Relaxed structures from a DFT study of these cases:
- trichloro(cyclopentadienyl)hafnium adsorbed on a full inhibitor layer of butanethiol (bound by BuSH → C4H9S* + ½ H2; 5.7 per nm²) on bare Ru(0001)
- the reaction [C4H9S]* + HfCpCl3 → Cl* + [C4H9S]Hf(C5H5)Cl2 (HfCpCl3 = trichloro(cyclopentadienyl)hafnium) at a full inhibitor layer of butanethiol (bound by BuSH → C4H9S* + ½ H2; 5.7 per nm²) on bare Ru(0001)
- the reaction HfCpCl3 → C5H4Cl3Hf* + H* (by C-H scission; HfCpCl3 = trichloro(cyclopentadienyl)hafnium) at a full inhibitor layer of butanethiol (bound by BuSH → C4H9S* + ½ H2; 5.7 per nm²) on bare Ru(0001)
- trichloro(cyclopentadienyl)hafnium adsorbed on a full inhibitor layer of butanethiol (bound by BuSH → C4H9S* + ½ H2; 5.7 per nm²), less one molecule per cell, on bare Ru(0001)
- the reaction HfCpCl3 → C5H4Cl3Hf* + H* (by C-H scission; HfCpCl3 = trichloro(cyclopentadienyl)hafnium) at a full inhibitor layer of butanethiol (bound by BuSH → C4H9S* + ½ H2; 5.7 per nm²), less one molecule per cell, on bare Ru(0001)
- the reaction HfCpCl3 → Hf(C5H5)Cl2* + Cl* (HfCpCl3 = trichloro(cyclopentadienyl)hafnium) at a full inhibitor layer of butanethiol (bound by BuSH → C4H9S* + ½ H2; 5.7 per nm²), less one molecule per cell, on bare Ru(0001)
- the reaction [C4H9S]* + HfCpCl3 → Cl* + [C4H9S]Hf(C5H5)Cl2 (HfCpCl3 = trichloro(cyclopentadienyl)hafnium) at a full inhibitor layer of butanethiol (bound by BuSH → C4H9S* + ½ H2; 5.7 per nm²), less one molecule per cell, on bare Ru(0001)

They can include metastable forms and reference structures, such as a clean host or a free molecule. Learned potentials proposed many of the starting structures, and made any amorphous part.

A slab (C41Cl3H86HfRu100S9), relaxed in r2SCAN+rVV10 with the first 50 atoms held:
240
Lattice="13.485 0 0 -6.7425 11.6784 0 0 0 32.5" pbc="T T F"
Ru 0 1.557 6
Ru 2.697 1.557 6
Ru 5.394 1.557 6
Ru 8.091 1.557 6
Ru 10.788 1.557 6
Ru -1.349 3.893 6
Ru 1.348 3.893 6
Ru 4.045 3.893 6
Ru 6.742 3.893 6
Ru 9.439 3.893 6
Ru -2.697 6.229 6
Ru 0 6.229 6
Ru 2.697 6.229 6
Ru 5.394 6.229 6
Ru 8.091 6.229 6
Ru -4.046 8.564 6
Ru -1.349 8.564 6
Ru 1.348 8.564 6
Ru 4.045 8.564 6
Ru 6.742 8.564 6
Ru -5.394 10.9 6
Ru -2.697 10.9 6
Ru 0 10.9 6
Ru 2.697 10.9 6
Ru 5.394 10.9 6
Ru 1.348 0.779 8.126
Ru 4.045 0.779 8.126
Ru 6.742 0.779 8.126
Ru 9.439 0.779 8.126
Ru 12.136 0.779 8.126
Ru 0 3.114 8.126
Ru 2.697 3.114 8.126
Ru 5.394 3.114 8.126
Ru 8.091 3.114 8.126
Ru 10.788 3.114 8.126
Ru -1.349 5.45 8.126
Ru 1.348 5.45 8.126
Ru 4.045 5.45 8.126
Ru 6.742 5.45 8.126
Ru 9.439 5.45 8.126
Ru -2.697 7.786 8.126
Ru 0 7.786 8.126
Ru 2.697 7.786 8.126
Ru 5.394 7.786 8.126
Ru 8.091 7.786 8.126
Ru -4.046 10.121 8.126
Ru -1.349 10.121 8.126
Ru 1.348 10.121 8.126
Ru 4.045 10.121 8.126
Ru 6.742 10.121 8.126
Ru 2.691 1.569 10.248
Ru 5.388 1.556 10.235
Ru 8.088 1.553 10.239
Ru 10.784 1.558 10.238
Ru -1.36 3.892 10.241
Ru 6.736 3.9 10.246
Ru -2.708 6.237 10.224
Ru -0.007 6.222 10.226
Ru 8.088 6.229 10.245
Ru -4.052 8.571 10.238
Ru -1.347 8.557 10.24
Ru 1.352 8.556 10.247
Ru 4.051 8.562 10.237
Ru -2.707 10.904 10.241
Ru 0.004 10.905 10.244
Ru 2.702 10.899 10.232
Ru 0.01 1.553 10.255
Ru 1.359 3.883 10.252
Ru 4.04 3.895 10.26
Ru 9.443 3.895 10.252
Ru 2.696 6.23 10.263
Ru 5.398 6.238 10.257
Ru 6.736 8.571 10.272
Ru -5.393 10.904 10.264
Ru 5.397 10.896 10.26
Ru 1.354 0.786 12.343
Ru 4.048 0.775 12.297
Ru 6.776 0.774 12.311
Ru 9.433 0.765 12.293
Ru 12.13 0.777 12.312
Ru -0.004 3.135 12.311
Ru 5.407 3.102 12.313
Ru 10.78 3.11 12.317
Ru 8.075 3.153 12.303
Ru -1.356 5.443 12.284
Ru 4.04 5.426 12.333
Ru 9.414 5.431 12.323
Ru 1.324 5.472 12.306
Ru 6.746 5.466 12.285
Ru -2.683 7.749 12.301
Ru 0.006 7.797 12.312
Ru 2.694 7.768 12.322
Ru 8.081 7.771 12.324
Ru -4.02 10.122 12.325
Ru -1.342 10.117 12.298
Ru 1.338 10.13 12.31
Ru 4.042 10.113 12.32
Ru 2.699 3.144 12.359
Ru 5.427 7.767 12.351
Ru 6.749 10.177 12.357
S 5.384 1.496 14.025
S -4.018 8.498 14.008
S 4.031 8.544 14.013
S 0.022 9.313 14.038
S 10.686 1.536 14.054
S -0.192 4.644 14.07
S 3.58 4.261 14.314
S 8.607 4.367 14.274
S -5.849 11.34 14.332
H 7.306 6.241 15.135
H -0.228 1.631 15.198
H 6.398 4.726 15.265
H 2.239 6.022 15.347
H 8.768 1.283 15.439
H -2.071 4.186 15.448
C 7.38 5.185 15.412
C 0.006 0.657 15.629
C 9.831 1.16 15.66
C 4.726 1.361 15.735
H 3.76 1.871 15.68
H 1.659 4.395 15.731
C -1.054 4.499 15.689
C 2.55 5.019 15.65
H 5.871 9.699 15.689
H 10.037 0.097 15.823
C -4.379 8.332 15.8
C 3.993 8.703 15.849
C 0.294 9.067 15.832
H 12.552 0.145 15.857
H 4.544 0.295 15.892
H 1.194 8.453 15.905
H 8.033 8.523 15.869
H -1.614 6.545 15.961
H -4.187 7.281 16.034
H 3.288 9.516 16.044
H -0.547 3.693 16.224
H 3.577 7.772 16.241
H -0.554 8.48 16.188
H 1.285 10.93 16.195
H -0.46 11.005 16.26
H 5.969 8.092 16.373
C 5.379 9.014 16.385
H -3.757 10.298 16.363
C -1.012 5.789 16.48
H 0.015 6.167 16.507
H 1.796 1.334 16.603
H 5.695 3.053 16.6
H 9.975 3.051 16.634
C 0.399 10.397 16.551
H 6.645 1.579 16.691
H -2.538 9.063 16.654
C -3.613 9.269 16.708
C 5.627 1.976 16.783
C 10.277 2.017 16.822
C 7.907 5.001 16.831
H 8.977 5.246 16.841
C 0.888 0.775 16.864
H 11.365 2.013 16.896
H 4.192 5.657 16.896
C 3.313 5.003 16.962
H 7.841 3.943 17.113
H 3.699 3.993 17.142
H -5.519 11.456 17.173
H 7.268 6.909 17.562
H -0.157 2.446 17.738
C 5.353 9.619 17.788
H 4.667 10.475 17.785
H -2.575 5.329 17.894
C -1.51 5.587 17.911
H 6.134 5.617 17.892
C 7.201 5.861 17.871
C 0.189 1.452 18.041
H 8.585 1.488 18.038
H 2.103 6.451 18
H 6.339 10.038 18.013
C 9.675 1.543 18.141
H 1.527 4.804 18.141
C 2.438 5.417 18.142
H 1.705 8.495 18.111
C -4.117 9.114 18.143
C 0.434 10.251 18.069
C 5.089 1.714 18.187
H 4.027 1.986 18.216
H -5.199 9.291 18.151
H 12.773 0.884 18.3
H -1.743 7.696 18.349
H 2.566 10.017 18.339
H 10.009 0.521 18.354
H 5.128 0.64 18.394
H -1.001 4.721 18.351
H -0.482 9.752 18.401
H -3.986 8.074 18.462
H 0.42 11.247 18.524
C 1.642 9.484 18.57
H 4.02 8.134 18.656
C -1.278 6.81 18.787
H -3.545 11.09 18.818
H -0.21 7.017 18.894
C 4.962 8.636 18.884
H 1.971 2.173 19.043
H 5.726 7.866 18.998
H 9.709 3.478 19.112
H 5.777 3.558 19.081
C -3.441 10.049 19.132
H -2.373 9.838 19.216
C 1.073 1.593 19.272
H 6.897 2.208 19.283
C 5.839 2.483 19.264
C 10.041 2.455 19.304
C 7.799 5.71 19.264
H 8.863 5.961 19.26
H 11.124 2.483 19.451
C 3.144 5.278 19.484
H 4.069 5.86 19.506
H 1.394 0.618 19.644
H 7.706 4.684 19.626
H 1.611 9.331 19.649
H 3.406 4.235 19.677
H -1.693 6.679 19.789
H 4.839 9.137 19.846
H 7.307 6.365 19.987
H 0.548 2.104 20.082
H -3.871 9.954 20.131
H 9.585 2.119 20.237
H 5.43 2.285 20.257
H 2.513 5.625 20.306
Cl -0.597 11.1 21.417
Cl 3.106 11.072 21.68
Cl 1.183 7.923 22.14
Hf 1.166 10.207 22.666
H 6.967 1.015 24.297
C 7.335 0.032 24.545
H 9.539 0.325 24.636
H -1.272 10.491 24.598
C -0.2 10.544 24.705
C 1.946 11.346 24.724
C 0.666 9.462 24.98
C 1.995 9.954 24.981
H 0.374 8.434 25.119
H 2.889 9.365 25.125

A slab (C41Cl3H86HfRu100S9), relaxed in r2SCAN+rVV10 with the first 50 atoms held:
240
Lattice="13.485 0 0 -6.7425 11.6784 0 0 0 32.5" pbc="T T F"
Ru 0 1.557 6
Ru 2.697 1.557 6
Ru 5.394 1.557 6
Ru 8.091 1.557 6
Ru 10.788 1.557 6
Ru -1.349 3.893 6
Ru 1.348 3.893 6
Ru 4.045 3.893 6
Ru 6.742 3.893 6
Ru 9.439 3.893 6
Ru -2.697 6.229 6
Ru 0 6.229 6
Ru 2.697 6.229 6
Ru 5.394 6.229 6
Ru 8.091 6.229 6
Ru -4.046 8.564 6
Ru -1.349 8.564 6
Ru 1.348 8.564 6
Ru 4.045 8.564 6
Ru 6.742 8.564 6
Ru -5.394 10.9 6
Ru -2.697 10.9 6
Ru 0 10.9 6
Ru 2.697 10.9 6
Ru 5.394 10.9 6
Ru 1.348 0.779 8.126
Ru 4.045 0.779 8.126
Ru 6.742 0.779 8.126
Ru 9.439 0.779 8.126
Ru 12.136 0.779 8.126
Ru 0 3.114 8.126
Ru 2.697 3.114 8.126
Ru 5.394 3.114 8.126
Ru 8.091 3.114 8.126
Ru 10.788 3.114 8.126
Ru -1.349 5.45 8.126
Ru 1.348 5.45 8.126
Ru 4.045 5.45 8.126
Ru 6.742 5.45 8.126
Ru 9.439 5.45 8.126
Ru -2.697 7.786 8.126
Ru 0 7.786 8.126
Ru 2.697 7.786 8.126
Ru 5.394 7.786 8.126
Ru 8.091 7.786 8.126
Ru -4.046 10.121 8.126
Ru -1.349 10.121 8.126
Ru 1.348 10.121 8.126
Ru 4.045 10.121 8.126
Ru 6.742 10.121 8.126
Ru 2.692 1.57 10.245
Ru 5.389 1.555 10.235
Ru 8.091 1.553 10.242
Ru 10.782 1.56 10.243
Ru -1.36 3.894 10.247
Ru 1.358 3.881 10.248
Ru 6.736 3.898 10.245
Ru -2.702 6.236 10.234
Ru -0.01 6.222 10.229
Ru 5.399 6.24 10.247
Ru 8.091 6.23 10.24
Ru -4.05 8.571 10.24
Ru -1.348 8.557 10.245
Ru 1.355 8.554 10.248
Ru 4.053 8.565 10.235
Ru -2.706 10.903 10.235
Ru 0.006 10.905 10.243
Ru 2.703 10.9 10.233
Ru 0.007 1.555 10.258
Ru 4.04 3.892 10.254
Ru 9.449 3.897 10.253
Ru 2.697 6.23 10.259
Ru 6.739 8.573 10.267
Ru -5.39 10.905 10.26
Ru 5.396 10.899 10.262
Ru 1.36 0.786 12.33
Ru 4.057 0.774 12.29
Ru 6.773 0.774 12.313
Ru 9.439 0.771 12.298
Ru 12.131 0.783 12.317
Ru -0.007 3.131 12.315
Ru 5.4 3.098 12.309
Ru 10.775 3.103 12.329
Ru 8.077 3.159 12.3
Ru -1.342 5.435 12.305
Ru 4.047 5.415 12.315
Ru 9.411 5.435 12.326
Ru 1.327 5.474 12.294
Ru 6.747 5.468 12.276
Ru -2.681 7.748 12.313
Ru 0.006 7.793 12.314
Ru 2.704 7.764 12.323
Ru 5.429 7.77 12.34
Ru 8.086 7.777 12.317
Ru -4.022 10.12 12.325
Ru -1.338 10.118 12.297
Ru 1.346 10.13 12.308
Ru 4.043 10.119 12.318
Ru 6.749 10.178 12.348
Ru 2.688 3.145 12.353
S 5.382 1.496 14.043
S -4.049 8.508 14.026
S 4.06 8.549 14.01
S 0.018 9.32 14.028
S 10.609 1.585 14.118
S -0.163 4.6 14.112
S 3.568 4.293 14.305
S 8.492 4.433 14.273
S -5.828 11.376 14.324
H 6.176 4.665 15.007
H 6.989 6.24 14.968
H 1.887 5.865 15.18
H 8.516 1.741 15.278
H 0.429 1.828 15.33
C 7.102 5.19 15.26
H -2.1 4.057 15.373
H 3.536 1.589 15.516
H 12.592 0.697 15.638
C 0.192 0.806 15.633
C 9.502 1.408 15.611
C 2.795 5.397 15.565
H -1.836 6.499 15.569
H 4.479 0.097 15.738
C 4.543 1.187 15.658
C -1.145 4.491 15.67
H 3.55 6.172 15.695
H 4.358 10.773 15.707
H 9.46 0.331 15.783
C -4.623 8.335 15.768
H 7.84 8.726 15.757
C 0.109 9.05 15.836
H 8.834 7.257 15.942
C 4.078 8.665 15.852
H 0.78 8.199 15.978
H -0.898 8.743 16.124
H 5.812 9.887 16.087
H 0.158 11.179 16.075
H 4.604 7.778 16.206
H 3.032 8.604 16.168
H -0.614 3.791 16.321
C -1.319 5.86 16.296
C 4.742 9.945 16.31
H -0.335 6.308 16.469
H 1.645 10.373 16.518
H 9.887 3.237 16.637
H -3.707 10.107 16.564
C 0.555 10.294 16.582
H 5.347 2.897 16.661
C 7.409 5.058 16.744
H -2.741 8.645 16.744
C 5.248 1.82 16.837
C 9.977 2.165 16.831
H 1.715 3.983 16.777
C -3.761 9.038 16.795
H 1.901 0.481 16.899
H 6.263 1.419 16.923
C 2.57 4.664 16.873
C 0.808 0.446 16.976
H 11.039 1.965 17.017
H 7.456 3.998 17.018
H 8.402 5.472 16.958
H 3.441 4.034 17.086
H -6.186 11.087 17.226
H 6.305 6.816 17.275
H -3.052 5.305 17.44
H 5.388 5.328 17.428
C -2.098 5.815 17.612
C 6.375 5.773 17.606
H 8.096 1.931 17.845
C 4.516 10.217 17.796
H 0.717 2.378 17.921
H 1.457 6.221 17.863
H -2.347 6.839 17.906
H 3.478 1.997 18.041
C 2.358 5.624 18.04
C 0.107 10.278 18.041
H 3.443 10.351 17.977
H 4.993 11.17 18.05
H -0.732 1.422 18.133
C 0.362 1.359 18.115
C 4.482 1.567 18.131
C 9.16 1.812 18.071
H 3.19 6.34 18.061
H -0.987 10.342 18.069
C -4.321 8.82 18.199
H 4.341 0.488 18.253
H 9.299 0.753 18.317
H 8.99 7.748 18.345
H -5.303 9.3 18.265
H 0.112 8.132 18.392
H -1.081 4.114 18.522
H 4.52 8.171 18.535
H 6.108 8.934 18.529
H 0.48 11.178 18.541
C 5.044 9.115 18.704
C -1.352 5.146 18.759
H 1.645 8.92 18.768
C 0.558 9.041 18.807
H 9.354 3.736 19.047
H -0.432 5.687 18.99
C 6.708 5.735 19.092
H -3.249 10.418 19.203
C 9.518 2.679 19.27
H 5.296 3.221 19.259
H 7.638 6.272 19.296
H -2.448 8.848 19.296
C -3.422 9.344 19.309
C 5.18 2.139 19.355
H 1.461 4.179 19.392
H 6.844 4.708 19.439
C 2.268 4.917 19.386
H 1.962 0.845 19.487
C 0.87 0.884 19.47
H 6.177 1.707 19.477
H 10.572 2.564 19.538
H 3.199 4.388 19.606
H -1.96 5.124 19.666
H 5.919 6.192 19.694
H -6.238 11.554 19.689
H 4.909 9.363 19.757
H 0.272 9.099 19.859
H 8.91 2.42 20.14
H 2.083 5.623 20.198
H 0.545 1.54 20.281
H 4.618 1.943 20.271
H -3.866 9.178 20.293
H 11.277 0.169 20.354
C 11.348 0.128 21.432
Cl 1.082 11.633 21.43
Cl 2.943 8.466 21.8
H 5.735 9.92 21.797
H 10.244 1.955 22.065
C 5.236 10.791 22.191
C 10.803 1.074 22.337
Hf 2.804 10.636 22.659
C 11.082 0.634 23.65
C 5.062 11.096 23.56
H 5.397 10.497 24.394
H 10.771 1.118 24.563
Cl 1.916 10.352 24.799

A slab (C36H81Ru100S9), relaxed in r2SCAN+rVV10 with the first 50 atoms held:
226
Lattice="13.485 0 0 -6.7425 11.6784 0 0 0 27.5" pbc="T T F"
Ru 0 1.557 6
Ru 2.697 1.557 6
Ru 5.394 1.557 6
Ru 8.091 1.557 6
Ru 10.788 1.557 6
Ru -1.349 3.893 6
Ru 1.348 3.893 6
Ru 4.045 3.893 6
Ru 6.742 3.893 6
Ru 9.439 3.893 6
Ru -2.697 6.229 6
Ru 0 6.229 6
Ru 2.697 6.229 6
Ru 5.394 6.229 6
Ru 8.091 6.229 6
Ru -4.046 8.564 6
Ru -1.349 8.564 6
Ru 1.348 8.564 6
Ru 4.045 8.564 6
Ru 6.742 8.564 6
Ru -5.394 10.9 6
Ru -2.697 10.9 6
Ru 0 10.9 6
Ru 2.697 10.9 6
Ru 5.394 10.9 6
Ru 1.348 0.779 8.126
Ru 4.045 0.779 8.126
Ru 6.742 0.779 8.126
Ru 9.439 0.779 8.126
Ru 12.136 0.779 8.126
Ru 0 3.114 8.126
Ru 2.697 3.114 8.126
Ru 5.394 3.114 8.126
Ru 8.091 3.114 8.126
Ru 10.788 3.114 8.126
Ru -1.349 5.45 8.126
Ru 1.348 5.45 8.126
Ru 4.045 5.45 8.126
Ru 6.742 5.45 8.126
Ru 9.439 5.45 8.126
Ru -2.697 7.786 8.126
Ru 0 7.786 8.126
Ru 2.697 7.786 8.126
Ru 5.394 7.786 8.126
Ru 8.091 7.786 8.126
Ru -4.046 10.121 8.126
Ru -1.349 10.121 8.126
Ru 1.348 10.121 8.126
Ru 4.045 10.121 8.126
Ru 6.742 10.121 8.126
Ru 2.691 1.569 10.245
Ru 5.39 1.555 10.236
Ru 8.09 1.552 10.243
Ru 10.782 1.56 10.245
Ru -1.36 3.894 10.248
Ru 1.355 3.882 10.248
Ru 6.736 3.899 10.246
Ru -2.701 6.234 10.235
Ru -0.01 6.222 10.231
Ru 5.399 6.24 10.248
Ru 8.09 6.229 10.241
Ru -4.05 8.57 10.241
Ru -1.348 8.557 10.245
Ru 1.354 8.554 10.249
Ru 4.053 8.565 10.236
Ru -2.707 10.903 10.236
Ru 0.005 10.905 10.244
Ru 2.702 10.9 10.234
Ru 0.006 1.554 10.258
Ru 4.04 3.892 10.254
Ru 9.447 3.896 10.255
Ru 2.698 6.23 10.261
Ru 6.738 8.573 10.267
Ru -5.391 10.904 10.261
Ru 5.395 10.9 10.263
Ru 1.359 0.784 12.329
Ru 4.058 0.777 12.29
Ru 6.77 0.773 12.315
Ru 9.44 0.772 12.298
Ru 12.13 0.783 12.318
Ru -0.01 3.131 12.315
Ru 5.397 3.096 12.309
Ru 10.773 3.103 12.33
Ru 8.074 3.156 12.3
Ru -1.34 5.434 12.307
Ru 4.047 5.417 12.315
Ru 9.411 5.437 12.326
Ru 1.328 5.474 12.294
Ru 6.751 5.467 12.279
Ru -2.681 7.747 12.314
Ru 0.005 7.794 12.316
Ru 2.704 7.766 12.326
Ru 5.429 7.77 12.341
Ru 8.087 7.777 12.315
Ru -4.023 10.121 12.326
Ru -1.339 10.117 12.299
Ru 1.346 10.13 12.309
Ru 4.043 10.118 12.32
Ru 6.747 10.177 12.348
Ru 2.685 3.146 12.351
S 5.377 1.497 14.049
S -4.046 8.504 14.026
S 4.062 8.551 14.016
S 0.016 9.322 14.033
S 10.601 1.585 14.122
S -0.168 4.59 14.121
S 3.562 4.294 14.302
S 8.469 4.443 14.271
S -5.823 11.372 14.324
H 6.153 4.675 15.007
H 6.969 6.248 14.978
H 1.905 5.9 15.159
H 0.485 1.83 15.328
H 8.502 1.751 15.27
H -2.144 4.077 15.34
C 7.079 5.196 15.265
H 3.513 1.593 15.503
H 12.61 0.74 15.618
C 0.214 0.815 15.628
C 9.483 1.407 15.606
C 2.792 5.405 15.558
H -1.841 6.506 15.564
H 4.45 0.1 15.733
C 4.519 1.19 15.655
C -1.185 4.487 15.658
H 3.566 6.158 15.709
H 7.829 8.647 15.749
H 4.411 10.779 15.695
H 9.433 0.329 15.766
C -4.619 8.3 15.763
C 0.089 9.05 15.841
H 8.881 7.22 15.928
C 4.064 8.681 15.858
H 0.77 8.208 15.99
H -0.917 8.727 16.116
H 5.826 9.856 16.128
H 0.1 11.178 16.089
H 4.562 7.784 16.227
H 3.012 8.648 16.159
H -0.682 3.77 16.312
C -1.338 5.855 16.29
C 4.751 9.948 16.32
H -0.346 6.286 16.468
H 1.599 10.397 16.533
H -3.771 10.1 16.569
C 0.511 10.299 16.594
H 5.309 2.899 16.67
H 9.886 3.222 16.659
H 1.647 4.019 16.737
C 7.387 5.054 16.747
C 5.213 1.821 16.841
C 9.958 2.145 16.839
H -2.76 8.672 16.763
C -3.794 9.03 16.8
H 1.895 0.438 16.916
H 6.231 1.426 16.93
C 2.526 4.664 16.853
C 0.801 0.443 16.979
H 11.015 1.926 17.029
H 7.431 3.991 17.014
H 8.38 5.463 16.964
H 3.37 3.998 17.064
H -6.233 11.096 17.237
H 6.286 6.812 17.295
H 5.366 5.324 17.435
H 10.397 5.337 17.43
C -2.12 5.819 17.604
C 6.354 5.765 17.616
H 8.069 1.955 17.847
C 4.487 10.252 17.794
H 0.772 2.385 17.899
H 1.458 6.238 17.867
H -2.341 6.848 17.906
H 3.411 10.406 17.936
H 3.437 1.985 18.04
C 2.341 5.612 18.034
H 4.964 11.205 18.047
C 0.372 1.385 18.1
H -0.719 1.491 18.096
C 4.443 1.559 18.131
C 9.129 1.784 18.068
H 3.194 6.301 18.069
H -1.032 10.332 18.084
C 0.062 10.275 18.053
H 4.304 0.478 18.247
C -4.367 8.795 18.195
H 8.117 9.234 18.244
H 9.228 0.713 18.272
H 8.985 7.717 18.343
H 0.06 8.131 18.413
H -1.165 4.079 18.507
H 4.431 8.229 18.596
H 6.031 8.96 18.609
H 0.43 11.177 18.552
C -1.393 5.121 18.746
H 1.606 8.908 18.75
C 0.521 9.037 18.815
C 4.968 9.168 18.751
H -0.449 5.624 18.968
H 9.394 3.659 19.12
C 6.692 5.71 19.1
H -3.37 10.436 19.204
C 9.527 2.588 19.297
H 5.252 3.21 19.267
H 7.625 6.241 19.307
H -2.515 8.896 19.32
C -3.506 9.358 19.316
C 5.135 2.128 19.359
H 1.404 4.165 19.355
H 6.825 4.68 19.437
C 2.228 4.881 19.365
H 1.919 0.818 19.512
C 0.831 0.908 19.472
H 6.133 1.699 19.484
H 10.578 2.425 19.549
H 3.144 4.325 19.579
H -1.993 5.122 19.658
H 5.909 6.167 19.709
H -6.332 11.602 19.699
H 4.822 9.464 19.792
H 0.254 9.098 19.872
H 8.927 2.316 20.169
H 2.056 5.573 20.193
H 0.523 1.595 20.263
H 4.567 1.931 20.271
H -3.96 9.183 20.293
